Relaxed structures: I4/mcm CoSn2(110) on Fm-3m Pd(100)

3 cells of CoSn2(110) on 10 of Pd(100), with [001] along [011]; the film is strained by +3.3% and +1.8% in the plane and −1.2% along its normal. The learned potential PET-MAD placed the film on the substrate, for up to three pairs of terminations. DFT then relaxed up to 6 Å on each side of the interface, with the rest of the substrate held and the rest of the film rigid, and the same atoms of each slab alone.

The interface (18 Co, 60 Pd and 36 Sn atoms), relaxed in r2SCAN+rVV10:
114
Lattice="-5.5115 0 0 -2.7557 -13.7788 0 0 0 38.4" pbc="T T F"
Pd -6.888 -12.4 7.22
Pd -4.132 -12.4 7.22
Pd -6.888 -9.644 7.22
Pd -4.132 -9.644 7.22
Pd -6.888 -6.889 7.22
Pd -4.132 -6.889 7.22
Pd -4.132 -4.133 7.22
Pd -1.376 -4.133 7.22
Pd -4.132 -1.377 7.22
Pd -1.376 -1.377 7.22
Pd -5.511 -11.023 9.139
Pd -2.755 -11.023 9.139
Pd -5.511 -8.267 9.139
Pd -2.755 -8.267 9.139
Pd -5.511 -5.511 9.139
Pd -2.755 -5.511 9.139
Pd -5.511 -2.756 9.139
Pd -2.755 -2.756 9.139
Pd -5.51 0 9.139
Pd -2.755 0 9.139
Pd -6.888 -12.4 11.071
Pd -4.132 -12.4 11.071
Pd -6.888 -9.644 11.071
Pd -4.132 -9.644 11.071
Pd -6.888 -6.888 11.071
Pd -4.132 -6.888 11.071
Pd -4.132 -4.133 11.071
Pd -1.377 -4.133 11.071
Pd -4.132 -1.377 11.071
Pd -1.377 -1.377 11.071
Pd -5.512 -11.011 13.009
Pd -2.754 -11.011 13.009
Pd -5.509 -8.278 13.009
Pd -2.754 -8.279 13.009
Pd -5.512 -5.506 13.001
Pd -2.754 -5.507 13.001
Pd -5.51 -2.755 12.986
Pd -2.755 -2.755 12.987
Pd -5.511 -0.003 13.001
Pd -2.753 -0.003 13.001
Pd -6.889 -12.398 14.934
Pd -4.133 -12.39 14.943
Pd -6.887 -6.9 14.943
Pd -4.131 -6.893 14.935
Pd -1.377 -4.107 14.949
Pd -4.132 -9.657 15.008
Pd -6.889 -9.632 15.011
Pd -4.132 -4.093 14.954
Pd -4.132 -1.418 14.953
Pd -1.377 -1.406 14.95
Pd -5.503 -5.481 16.863
Pd -2.759 -5.48 16.861
Pd -5.505 -0.032 16.862
Pd -2.762 -0.031 16.864
Pd -5.529 -11.118 16.989
Pd -2.737 -11.12 16.992
Pd -5.49 -8.174 16.992
Pd -2.773 -8.173 16.994
Pd -5.488 -2.756 17.06
Pd -2.778 -2.757 17.061
Sn -4.132 -9.771 18.732
Sn -6.888 -9.529 18.724
Sn -1.377 -4.338 18.763
Sn -1.377 -1.178 18.761
Sn -6.891 -12.845 18.895
Sn -4.13 -6.453 18.89
Sn -4.132 -2.752 20.507
Co -5.433 -5.095 20.661
Co -2.834 -5.092 20.661
Co -5.44 -0.425 20.663
Co -2.824 -0.419 20.661
Co -5.517 -9.646 20.812
Co -2.747 -9.65 20.814
Sn -4.129 -12.001 21.081
Sn -6.891 -7.288 21.079
Sn -1.378 -4.235 22.639
Sn -1.378 -1.282 22.642
Sn -6.888 -13.483 22.739
Sn -4.133 -5.815 22.743
Sn -6.886 -10.49 22.76
Sn -4.132 -8.811 22.754
Sn -4.131 -11.941 24.159
Sn -6.886 -7.348 24.159
Sn -4.131 -2.755 24.159
Co -5.51 -9.644 24.878
Co -2.755 -9.644 24.878
Co -5.511 -5.051 24.878
Co -2.754 -5.052 24.878
Co -5.51 -0.459 24.878
Co -2.755 -0.459 24.878
Sn -6.887 -11.941 25.595
Sn -4.131 -7.348 25.595
Sn -1.376 -2.755 25.595
Sn -4.133 -13.427 27.037
Sn -4.133 -10.451 27.004
Sn -6.889 -8.834 27.037
Sn -1.377 -5.858 27.004
Sn -4.133 -4.241 27.037
Sn -4.133 -1.265 27.004
Sn -6.885 -11.976 28.768
Sn -4.13 -7.383 28.768
Sn -1.374 -2.79 28.768
Co -5.518 -9.651 29.029
Co -2.748 -9.653 29.03
Co -5.504 -5.06 29.03
Co -2.762 -5.058 29.029
Co -5.518 -0.465 29.029
Co -2.748 -0.467 29.03
Sn -4.131 -11.211 30.454
Sn -1.375 -6.618 30.454
Sn -4.131 -2.025 30.454
Sn -6.886 -9.431 31.245
Sn -4.13 -4.838 31.245
Sn -1.374 -0.245 31.245

The strained slab of I4/mcm CoSn2(110) alone (18 Co and 36 Sn atoms), relaxed in r2SCAN+rVV10:
54
Lattice="-5.5115 0 0 -2.7557 -13.7788 0 0 0 26.88" pbc="T T F"
Sn -4.126 -9.467 6.895
Sn -1.381 -0.659 6.887
Sn -6.89 -13.387 7.637
Sn -6.883 -10.526 7.632
Sn -4.128 -6.971 8.283
Sn -1.375 -3.144 8.303
Co -5.389 -9.48 9.354
Co -2.862 -9.462 9.351
Co -5.504 -5.059 9.4
Co -2.76 -5.058 9.408
Co -2.639 -0.664 9.354
Co -5.635 -0.648 9.355
Sn -4.131 -11.942 9.67
Sn -6.881 -7.294 9.699
Sn -4.138 -2.822 9.717
Sn -6.888 -13.468 11.29
Sn -6.886 -10.431 11.293
Sn -4.131 -8.853 11.473
Sn -4.135 -5.823 11.457
Sn -1.373 -4.314 11.454
Sn -1.376 -1.264 11.479
Sn -4.13 -11.947 12.847
Sn -6.886 -7.354 12.847
Sn -4.13 -2.761 12.847
Co -5.51 -9.651 13.567
Co -2.755 -9.651 13.567
Co -5.51 -5.058 13.567
Co -2.754 -5.058 13.567
Co -5.51 -0.465 13.567
Co -2.755 -0.465 13.567
Sn -6.887 -11.947 14.284
Sn -4.131 -7.354 14.284
Sn -1.375 -2.761 14.284
Sn -4.133 -13.433 15.725
Sn -4.132 -10.457 15.693
Sn -6.889 -8.84 15.725
Sn -1.377 -5.864 15.693
Sn -4.133 -4.247 15.725
Sn -4.132 -1.271 15.693
Sn -6.885 -11.982 17.457
Sn -4.129 -7.389 17.457
Sn -1.374 -2.796 17.457
Co -5.517 -9.657 17.718
Co -2.748 -9.659 17.719
Co -5.504 -5.066 17.719
Co -2.761 -5.064 17.718
Co -5.517 -0.471 17.718
Co -2.748 -0.473 17.719
Sn -4.13 -11.217 19.143
Sn -1.375 -6.624 19.143
Sn -4.13 -2.031 19.143
Sn -6.885 -9.437 19.934
Sn -4.13 -4.844 19.934
Sn -1.374 -0.251 19.934

The interface (18 Co, 60 Pd and 36 Sn atoms), relaxed in r2SCAN+rVV10:
114
Lattice="-5.5115 0 0 -2.7557 -13.7788 0 0 0 38.4" pbc="T T F"
Pd -6.888 -12.4 7.651
Pd -4.132 -12.4 7.651
Pd -6.888 -9.644 7.651
Pd -4.132 -9.644 7.651
Pd -6.888 -6.889 7.651
Pd -4.132 -6.889 7.651
Pd -4.132 -4.133 7.651
Pd -1.376 -4.133 7.651
Pd -4.132 -1.377 7.651
Pd -1.376 -1.377 7.651
Pd -5.511 -11.023 9.57
Pd -2.755 -11.023 9.57
Pd -5.511 -8.267 9.57
Pd -2.755 -8.267 9.57
Pd -5.511 -5.511 9.57
Pd -2.755 -5.511 9.57
Pd -5.511 -2.756 9.57
Pd -2.755 -2.756 9.57
Pd -5.51 0 9.57
Pd -2.755 0 9.57
Pd -6.888 -12.4 11.502
Pd -4.132 -12.4 11.502
Pd -6.888 -9.644 11.502
Pd -4.132 -9.644 11.502
Pd -6.888 -6.888 11.502
Pd -4.132 -6.888 11.502
Pd -4.132 -4.133 11.502
Pd -1.377 -4.133 11.502
Pd -4.132 -1.377 11.502
Pd -1.377 -1.377 11.502
Pd -5.512 -13.777 13.444
Pd -5.51 -11.011 13.425
Pd -2.757 -11.011 13.425
Pd -5.506 -8.278 13.442
Pd -2.754 -8.278 13.442
Pd -5.509 -5.498 13.442
Pd -2.757 -5.499 13.442
Pd -5.509 -2.765 13.425
Pd -2.756 -2.765 13.424
Pd 0 0.001 13.444
Pd -6.892 -12.35 15.371
Pd -4.135 -12.338 15.375
Pd -6.888 -9.689 15.421
Pd -4.13 -9.687 15.436
Pd -6.886 -6.889 15.35
Pd -4.131 -6.889 15.372
Pd -4.132 -4.09 15.435
Pd -1.377 -4.088 15.419
Pd -4.135 -1.439 15.374
Pd -1.38 -1.427 15.37
Pd -2.758 0 17.196
Pd -0.003 0.001 17.195
Pd -5.53 -8.258 17.319
Pd -2.726 -8.255 17.32
Pd -5.533 -5.521 17.318
Pd -2.73 -5.518 17.317
Pd -5.482 -11.095 17.608
Pd -2.799 -11.094 17.627
Pd -5.48 -2.684 17.611
Pd -2.796 -2.684 17.624
Sn -6.892 -12.889 19.202
Sn -6.884 -9.581 19.227
Sn -1.372 -4.2 19.227
Sn -1.382 -0.891 19.201
Sn -4.128 -8.382 19.452
Sn -4.13 -5.408 19.452
Sn -4.134 -11.471 20.259
Sn -4.131 -2.313 20.256
Sn -6.888 -6.892 20.929
Co -5.507 -13.747 21.284
Co -5.506 -0.036 21.282
Co -5.519 -9.209 21.449
Co -2.743 -4.56 21.447
Co -2.738 -9.208 21.454
Co -5.524 -4.592 21.453
Sn -6.888 -11.479 22.047
Sn -1.372 -2.305 22.046
Sn -4.132 -6.893 22.189
Sn -4.125 -13.024 23.498
Sn -4.127 -0.761 23.497
Sn -4.131 -10.02 23.56
Sn -6.884 -8.465 23.631
Sn -1.379 -5.319 23.631
Sn -4.133 -3.765 23.559
Sn -6.885 -11.485 25.037
Sn -4.129 -6.892 25.037
Sn -1.374 -2.299 25.037
Co -5.509 -9.189 25.756
Co -2.753 -9.189 25.756
Co -5.508 -4.596 25.756
Co -2.753 -4.596 25.756
Co -5.509 -0.003 25.756
Co -2.753 -0.003 25.756
Sn -4.13 -11.484 26.553
Sn -6.886 -6.891 26.553
Sn -4.13 -2.298 26.553
Sn -6.889 -13.018 27.893
Sn -6.889 -9.95 27.892
Sn -4.133 -8.425 27.893
Sn -4.133 -5.357 27.892
Sn -1.378 -3.833 27.893
Sn -1.378 -0.764 27.892
Sn -4.132 -11.485 29.609
Sn -6.888 -6.892 29.609
Sn -4.132 -2.299 29.609
Co -5.513 -9.191 29.916
Co -2.755 -9.187 29.917
Co -5.51 -4.594 29.917
Co -2.757 -4.598 29.916
Co -2.755 -0.001 29.917
Co -0.001 -0.005 29.916
Sn -6.892 -11.485 30.812
Sn -4.136 -6.892 30.812
Sn -1.38 -2.299 30.812

The strained slab of I4/mcm CoSn2(110) alone (18 Co and 36 Sn atoms), relaxed in r2SCAN+rVV10:
54
Lattice="-5.5115 0 0 -2.7557 -13.7788 0 0 0 25.6" pbc="T T F"
Sn -6.892 -13.058 6.973
Sn -6.892 -9.915 6.974
Sn -4.136 -8.465 6.973
Sn -4.136 -5.322 6.974
Sn -1.38 -3.872 6.973
Sn -1.381 -0.729 6.974
Sn -4.136 -11.487 8.344
Sn -1.38 -6.894 8.344
Sn -4.136 -2.301 8.344
Co -5.513 -9.19 9.231
Co -2.758 -9.188 9.238
Co -5.513 -4.595 9.238
Co -2.757 -4.597 9.231
Co -2.758 -0.002 9.238
Co -0.002 -0.004 9.231
Sn -6.892 -11.486 9.806
Sn -4.136 -6.893 9.806
Sn -1.38 -2.3 9.806
Sn -4.135 -13.004 11.357
Sn -4.136 -9.967 11.357
Sn -6.891 -8.411 11.357
Sn -1.38 -5.374 11.357
Sn -4.135 -3.818 11.357
Sn -4.136 -0.781 11.357
Sn -6.89 -11.486 12.819
Sn -4.134 -6.893 12.819
Sn -1.378 -2.3 12.819
Co -5.514 -9.19 13.539
Co -2.757 -9.19 13.539
Co -5.513 -4.597 13.539
Co -2.758 -4.596 13.539
Co -2.757 -0.004 13.539
Co -0.003 -0.004 13.539
Sn -4.135 -11.485 14.335
Sn -1.379 -6.892 14.335
Sn -4.134 -2.299 14.335
Sn -6.894 -13.019 15.675
Sn -6.894 -9.951 15.675
Sn -4.138 -8.426 15.675
Sn -4.138 -5.358 15.675
Sn -1.382 -3.833 15.675
Sn -1.382 -0.765 15.675
Sn -4.137 -11.485 17.391
Sn -1.381 -6.892 17.391
Sn -4.137 -2.299 17.391
Co -5.517 -9.191 17.699
Co -2.759 -9.188 17.7
Co -5.515 -4.595 17.7
Co -2.762 -4.598 17.699
Co -2.759 -0.002 17.7
Co -0.006 -0.005 17.699
Sn -6.896 -11.485 18.594
Sn -4.141 -6.893 18.594
Sn -1.385 -2.3 18.594

The interface (18 Co, 60 Pd and 36 Sn atoms), relaxed in r2SCAN+rVV10:
114
Lattice="-5.5115 0 0 -2.7557 -13.7788 0 0 0 38.4" pbc="T T F"
Pd -6.888 -12.4 7.695
Pd -4.132 -12.4 7.695
Pd -6.888 -9.644 7.695
Pd -4.132 -9.644 7.695
Pd -6.888 -6.889 7.695
Pd -4.132 -6.889 7.695
Pd -4.132 -4.133 7.695
Pd -1.376 -4.133 7.695
Pd -4.132 -1.377 7.695
Pd -1.376 -1.377 7.695
Pd -5.511 -11.023 9.615
Pd -2.755 -11.023 9.615
Pd -5.511 -8.267 9.615
Pd -2.755 -8.267 9.615
Pd -5.511 -5.511 9.615
Pd -2.755 -5.511 9.615
Pd -5.511 -2.756 9.615
Pd -2.755 -2.756 9.615
Pd -5.51 0 9.615
Pd -2.755 0 9.615
Pd -6.888 -12.4 11.546
Pd -4.132 -12.4 11.546
Pd -6.888 -9.644 11.546
Pd -4.132 -9.644 11.546
Pd -6.888 -6.888 11.546
Pd -4.132 -6.888 11.546
Pd -4.132 -4.133 11.546
Pd -1.377 -4.133 11.546
Pd -4.132 -1.377 11.546
Pd -1.377 -1.377 11.546
Pd -5.512 -11.024 13.458
Pd -2.758 -11.025 13.459
Pd -5.514 -8.261 13.478
Pd -2.756 -8.262 13.479
Pd -5.514 -5.506 13.507
Pd -2.758 -5.507 13.507
Pd -5.514 -2.76 13.486
Pd -2.758 -2.76 13.486
Pd -2.756 -0.002 13.461
Pd -0.001 -0.002 13.462
Pd -6.89 -12.401 15.412
Pd -4.137 -12.401 15.392
Pd -6.894 -9.68 15.403
Pd -4.14 -9.662 15.414
Pd -1.383 -6.914 15.446
Pd -1.382 -1.36 15.427
Pd -4.138 -1.344 15.417
Pd -4.139 -6.922 15.457
Pd -4.14 -4.106 15.461
Pd -1.385 -4.101 15.478
Pd -5.47 -13.744 17.431
Pd -2.807 -13.747 17.422
Pd -5.466 -11.044 17.425
Pd -2.805 -11.043 17.414
Pd -5.592 -8.425 17.431
Pd -2.7 -8.425 17.434
Pd -5.513 -5.528 17.404
Pd -2.769 -5.534 17.404
Pd -5.453 -2.59 17.459
Pd -2.83 -2.587 17.452
Sn -4.15 -7.176 19.03
Sn -1.394 -3.91 18.992
Sn -6.909 -12.383 19.175
Co -5.545 -10.158 19.89
Co -2.781 -10.151 19.884
Co -5.522 -0.835 19.885
Co -2.797 -0.834 19.891
Sn -6.91 -7.88 19.981
Sn -4.153 -3.129 19.965
Sn -4.156 -12.39 20.144
Co -5.533 -5.526 20.212
Co -2.792 -5.506 20.214
Sn -4.162 -9.332 21.939
Sn -1.405 -1.677 21.924
Sn -6.921 -10.82 22.012
Sn -4.162 -0.181 22.015
Sn -4.162 -6.312 22.169
Sn -1.403 -4.695 22.156
Sn -4.163 -12.394 23.394
Sn -6.919 -7.822 23.463
Sn -4.164 -3.182 23.465
Co -5.541 -10.095 24.224
Co -2.786 -10.095 24.224
Co -5.542 -5.502 24.224
Co -2.785 -5.502 24.224
Co -5.541 -0.909 24.224
Co -2.786 -0.909 24.224
Sn -6.918 -12.391 24.941
Sn -4.162 -7.798 24.941
Sn -1.407 -3.205 24.941
Sn -4.165 -10.873 26.405
Sn -6.922 -9.313 26.405
Sn -1.409 -6.28 26.405
Sn -4.166 -4.72 26.405
Sn -4.165 -1.688 26.405
Sn -1.411 -0.127 26.405
Sn -6.919 -12.391 27.912
Sn -4.163 -7.798 27.912
Sn -1.407 -3.205 27.912
Co -5.542 -10.093 28.511
Co -2.787 -10.095 28.512
Co -5.543 -5.502 28.512
Co -2.786 -5.5 28.511
Co -5.542 -0.907 28.511
Co -2.787 -0.909 28.512
Sn -4.162 -12.393 29.41
Sn -6.917 -7.8 29.41
Sn -4.162 -3.207 29.41
Sn -6.917 -10.807 30.769
Sn -4.162 -9.382 30.772
Sn -4.162 -6.214 30.769
Sn -1.407 -4.789 30.772
Sn -1.406 -1.621 30.769
Sn -4.162 -0.196 30.772

The strained slab of I4/mcm CoSn2(110) alone (18 Co and 36 Sn atoms), relaxed in r2SCAN+rVV10:
54
Lattice="-5.5115 0 0 -2.7557 -13.7788 0 0 0 25.6" pbc="T T F"
Sn -6.948 -12.398 6.941
Sn -4.192 -7.805 6.941
Sn -1.437 -3.212 6.941
Co -5.57 -10.102 7.872
Co -2.814 -10.102 7.87
Co -5.57 -5.509 7.87
Co -2.814 -5.509 7.872
Co -5.57 -0.916 7.872
Co -2.814 -0.916 7.87
Sn -4.192 -12.399 8.15
Sn -6.948 -7.806 8.15
Sn -4.192 -3.213 8.15
Sn -6.948 -10.858 9.9
Sn -4.192 -9.346 9.9
Sn -4.192 -6.265 9.9
Sn -1.436 -4.753 9.9
Sn -1.436 -1.672 9.9
Sn -4.192 -0.16 9.9
Sn -4.191 -12.398 11.228
Sn -6.947 -7.805 11.228
Sn -4.191 -3.212 11.228
Co -5.569 -10.102 12.054
Co -2.814 -10.102 12.054
Co -5.57 -5.509 12.054
Co -2.813 -5.509 12.054
Co -5.569 -0.916 12.054
Co -2.814 -0.916 12.054
Sn -6.947 -12.399 12.771
Sn -4.191 -7.806 12.771
Sn -1.435 -3.213 12.771
Sn -4.194 -10.88 14.236
Sn -6.951 -9.32 14.235
Sn -1.438 -6.288 14.236
Sn -4.195 -4.727 14.235
Sn -4.194 -1.695 14.236
Sn -1.439 -0.134 14.235
Sn -6.947 -12.398 15.742
Sn -4.191 -7.805 15.742
Sn -1.436 -3.212 15.742
Co -5.571 -10.1 16.341
Co -2.816 -10.102 16.342
Co -5.572 -5.509 16.342
Co -2.815 -5.507 16.341
Co -5.571 -0.914 16.341
Co -2.816 -0.916 16.342
Sn -4.19 -12.4 17.24
Sn -6.946 -7.807 17.24
Sn -4.19 -3.215 17.24
Sn -6.946 -10.814 18.6
Sn -4.191 -9.389 18.602
Sn -4.19 -6.221 18.6
Sn -1.435 -4.796 18.602
Sn -1.434 -1.628 18.6
Sn -4.191 -0.203 18.602
